Relaxed surfaces of ScNi4S2 (P42/mnm)

Miller indices refer to the conventional cell with roughly a = 7.0 Å, c = 3.5 Å. A slab's termination, or an adsorbate's site, needn't be the most stable one. Unless it was free, the lattice is the bulk crystal's, which may come from another functional.

A (211) slab (40 Ni, 20 S and 10 Sc atoms), relaxed in r2SCAN:
70
Lattice="7.7804 0 0 -3.1299 9.3417 0 0 0 25.6871" pbc="T T F"
S 1.218 6.76 7.261
S 4.06 1.517 7.499
S 0.223 1.217 7.732
Ni 1.837 8.807 7.711
Ni 3.271 6.713 7.975
Ni 2.076 2.305 8.07
Sc 4.516 4.015 8.346
Ni 1.773 4.895 8.33
Ni -0.147 3.334 8.378
Sc -0.647 8.794 8.376
Ni -0.444 6.051 8.489
Ni 5.974 1.535 8.682
S 5.283 6.837 8.69
Ni 4.199 8.809 8.882
Ni 3.692 1.594 9.761
S 2.419 3.543 9.893
S 6.357 3.353 10.098
Ni 1.896 8.828 10.093
Sc 0.758 1.571 10.442
Ni 0.425 4.585 10.407
Ni 5.855 5.514 10.39
Sc 2.994 6.293 10.467
Ni 0.259 7.062 10.637
Ni -2.079 7.988 10.684
S -0.187 9.182 10.911
Ni 4.283 3.715 11.037
S 3.742 8.929 11.159
Ni 5.779 1.634 11.28
Ni 1.975 3.683 12.113
S 0.912 5.704 12.231
Ni 3.406 1.554 12.292
S 4.78 5.397 12.437
Ni -1.17 6.508 12.687
Sc -0.805 3.659 12.844
Ni 4.306 7.6 12.796
Sc 1.521 8.33 12.844
Ni -1.265 9.06 12.891
Ni 7.342 0.81 13
S 1.391 1.921 13.25
Ni 2.765 5.765 13.395
S 5.259 1.614 13.457
Ni 4.196 3.635 13.574
Ni 0.392 5.684 14.407
S -0.701 7.731 14.528
Ni 1.888 3.603 14.65
S 3.228 7.478 14.776
Ni -2.66 8.672 15.003
Ni 5.912 0.256 15.05
Sc 3.177 1.026 15.22
Sc 5.413 5.747 15.245
Ni 0.317 1.804 15.297
Ni 5.746 2.734 15.28
S -0.186 3.966 15.589
Ni 1.146 7.832 15.594
S 3.753 3.775 15.794
Ni 2.48 5.724 15.926
Ni -1.158 7.851 16.805
S 0.889 0.481 16.997
Ni 0.197 5.783 17.005
Ni 6.616 1.267 17.198
Sc 1.655 3.304 17.341
Ni 6.318 3.984 17.309
Sc 3.688 7.866 17.311
Ni 4.398 2.424 17.357
Ni 4.095 5.013 17.617
Ni 2.9 0.606 17.712
S -1.833 6.101 17.955
Ni 1.204 7.853 17.976
S 2.111 5.801 18.189
S 4.953 0.558 18.426

A (111) slab (32 Ni, 16 S and 8 Sc atoms), relaxed in r2SCAN with the first 21 atoms held:
56
Lattice="7.7804 0 0 1.565 7.6214 0 0 0 25.996" pbc="T T F"
Ni 5.128 1.649 11.01
Ni 2.647 4.692 11.01
S 4.492 3.664 11.564
Sc 2.325 1.896 11.719
S 8.382 4.009 11.719
S 5.613 7.405 11.719
S 0.158 0.129 11.874
Ni 7.303 2.143 12.427
Ni 3.568 6.722 12.427
Ni 5.894 0.054 12.855
Ni 1.238 5.762 12.855
Sc 6.215 5.069 13.141
Ni 4.972 2.463 13.428
Ni 3.412 4.375 13.428
Ni 3.563 0.373 13.856
Ni 1.082 3.415 13.856
S 2.927 2.387 14.409
Sc 0.76 0.62 14.564
S 6.818 2.733 14.564
S 4.048 6.128 14.564
S 7.939 6.474 14.719
S 5.97 4.869 7.356
Sc 9.227 7.525 7.842
Ni 8.05 5.056 7.993
Ni 6.572 6.869 7.993
Ni 6.561 3.047 8.365
Ni 4.305 5.814 8.365
S 5.524 1.161 8.762
S 2.248 5.178 8.762
S 1.745 1.423 8.869
Sc 3.959 3.228 9.048
Ni 3.507 0.377 9.595
Ni 1.074 3.36 9.595
Ni 7.418 1.315 9.977
Ni 2.78 7.001 9.977
Sc 7.67 6.255 10.328
Ni 6.525 3.752 10.656
Ni 4.988 5.637 10.656
Ni 5.7 0.878 15.303
Ni 2.007 5.407 15.303
Ni 7.431 4.474 15.695
Ni 5.877 6.379 15.695
Sc 4.652 3.794 15.98
Ni 3.452 1.201 16.345
Ni 1.87 3.14 16.345
Ni 7.416 2.097 16.631
Ni 3.545 6.843 16.631
Sc 8.585 7.001 17.262
S 1.421 1.159 17.361
S 5.371 1.635 17.464
S 2.682 4.932 17.464
Ni 8.39 4.543 17.916
Ni 6.138 7.305 17.916
Ni 6.211 3.545 18.05
Ni 4.722 5.371 18.05
S 6.722 5.482 18.943

A (221) slab (48 Ni, 24 S and 12 Sc atoms), relaxed in r2SCAN with the first 30 atoms held:
84
Lattice="9.8345 0 0 4.9173 8.5372 0 0 0 26.74" pbc="T T F"
S 4.917 1.591 11.251
Sc 9.835 5.705 11.47
S 9.835 1.282 11.689
Ni 8.6 3.148 12.069
Ni 11.069 3.148 12.069
Ni 1.963 0.731 12.471
Ni 7.872 0.731 12.471
Ni 2.954 4.994 12.479
Ni 6.88 4.994 12.479
Sc 4.917 7.131 12.475
S 7.644 7.131 12.475
S 12.025 7.131 12.475
Ni 3.683 2.577 12.88
Ni 6.151 2.577 12.88
S 4.917 4.443 13.261
Sc 4.917 0.02 13.48
S 9.835 4.135 13.699
Ni 8.6 6.001 14.079
Ni 11.069 6.001 14.079
S 2.727 1.446 14.484
S 7.108 1.446 14.484
Sc 9.835 1.446 14.484
Ni 7.872 3.584 14.48
Ni 11.797 3.584 14.48
Ni 6.88 7.847 14.488
Ni 12.789 7.847 14.488
Ni 3.683 5.43 14.89
Ni 6.151 5.43 14.89
S 4.917 7.296 15.27
Sc 4.917 2.873 15.489
S 4.917 4.03 7.652
Sc 4.917 8.265 7.772
S 9.835 7.029 7.939
S 2.025 1.37 8.239
S 7.81 1.37 8.239
Ni 3.691 5.819 8.327
Ni 6.143 5.819 8.327
Ni 2.953 3.402 8.447
Ni 6.882 3.402 8.447
Ni 7.885 7.876 8.573
Ni 11.784 7.876 8.573
Sc 4.917 1.25 8.658
Ni 8.622 5.466 8.921
Ni 11.047 5.466 8.921
Sc 9.835 2.843 9.461
S 4.917 6.895 9.824
Ni 1.249 0.279 10.101
Ni 8.585 0.279 10.101
Sc 4.917 4.213 10.425
S 7.619 4.25 10.403
S 12.051 4.25 10.403
Ni 2.917 2.091 10.49
Ni 6.918 2.091 10.49
Ni 6.989 6.456 10.503
Ni 12.681 6.456 10.503
Ni 8.614 8.301 10.899
Ni 11.055 8.301 10.899
S 9.835 7 15.676
Ni 3.7 0.281 16.033
Ni 6.134 0.281 16.033
Ni 2.018 2.111 16.443
Ni 7.817 2.111 16.443
S 2.703 4.328 16.531
S 7.131 4.328 16.531
Ni 7.807 6.478 16.47
Ni 11.862 6.478 16.47
Sc 9.835 4.31 16.564
Ni 6.169 8.323 16.899
Ni 13.5 8.323 16.899
S 9.835 1.539 17.353
Sc 4.917 5.809 17.508
Ni 3.699 3.145 18.006
Ni 6.135 3.145 18.006
Ni 3.074 0.722 18.327
Ni 6.761 0.722 18.327
Sc 9.835 7.364 18.261
Ni 8.006 5.142 18.507
Ni 11.663 5.142 18.507
Ni 8.605 2.831 18.572
Ni 11.064 2.831 18.572
S 7.14 7.171 18.56
S 12.529 7.171 18.56
S 4.917 1.649 19.065
S 9.835 4.439 19.487

A (201) slab (40 Ni, 20 S and 10 Sc atoms), relaxed in r2SCAN:
70
Lattice="6.9541 0 0 0 9.8521 0 0 0 26.7233" pbc="T T F"
S 5.493 2.68 7.604
Ni 5.807 0.533 7.77
S 1.508 7.242 7.815
Ni 6.428 7.81 7.827
Sc 6.812 4.933 8.081
Ni 0.615 2.093 8.33
Ni 1.081 9.539 8.362
S 4.683 8.74 8.556
Ni 4.073 4.023 8.684
Ni 4.68 6.519 8.84
S 2.006 3.573 8.989
Sc 3.486 1.223 9.067
Ni 2.263 5.729 9.285
Ni 2.769 8.13 9.424
Ni 5.795 2.844 9.93
Ni 6.547 0.495 10.095
S 5.354 5.039 10.229
Sc 0.041 7.435 10.272
S 1.621 9.749 10.453
Ni 1.319 2.239 10.678
Ni 0.519 4.629 10.686
Ni 4.675 8.925 10.812
Ni 3.939 6.534 11.19
S 5.05 1.382 11.382
Sc 3.489 3.719 11.51
S 1.906 6.039 11.652
Ni 3.005 0.85 11.852
Ni 2.26 8.257 11.908
Ni 6.466 2.892 12.389
Ni 5.743 5.384 12.442
S 5.425 7.616 12.542
Sc 6.948 0.004 12.76
S 1.576 2.371 12.882
Ni 1.24 4.611 13.155
Ni 0.548 7.062 13.205
Ni 4.025 9.022 13.518
Ni 4.717 1.621 13.568
S 5.053 3.861 13.842
Sc 3.471 6.228 13.963
S 1.948 8.468 14.181
Ni 2.266 0.848 14.281
Ni 2.989 3.34 14.335
Ni 5.737 7.827 14.815
Ni 6.483 5.382 14.871
S 5.383 0.193 15.071
Sc 0.012 2.513 15.213
S 1.573 4.85 15.342
Ni 0.462 9.55 15.533
Ni 1.198 7.159 15.911
Ni 3.996 1.603 16.037
Ni 4.796 3.993 16.045
S 5.098 6.335 16.27
S 1.877 1.193 16.494
Sc 3.518 8.649 16.452
Ni 3.07 5.737 16.628
Ni 2.318 3.388 16.793
Ni 6.246 7.954 17.299
Ni 5.74 0.503 17.439
S 5.483 2.659 17.734
Sc 0.009 5.009 17.656
Ni 1.203 9.565 17.883
Ni 0.596 2.209 18.039
S 1.206 7.344 18.167
Ni 4.092 4.139 18.393
Ni 4.558 6.545 18.361
Sc 3.335 1.299 18.642
Ni 2.951 8.274 18.896
S 4.985 8.843 18.909
Ni 2.33 5.699 18.953
S 2.016 3.552 19.119
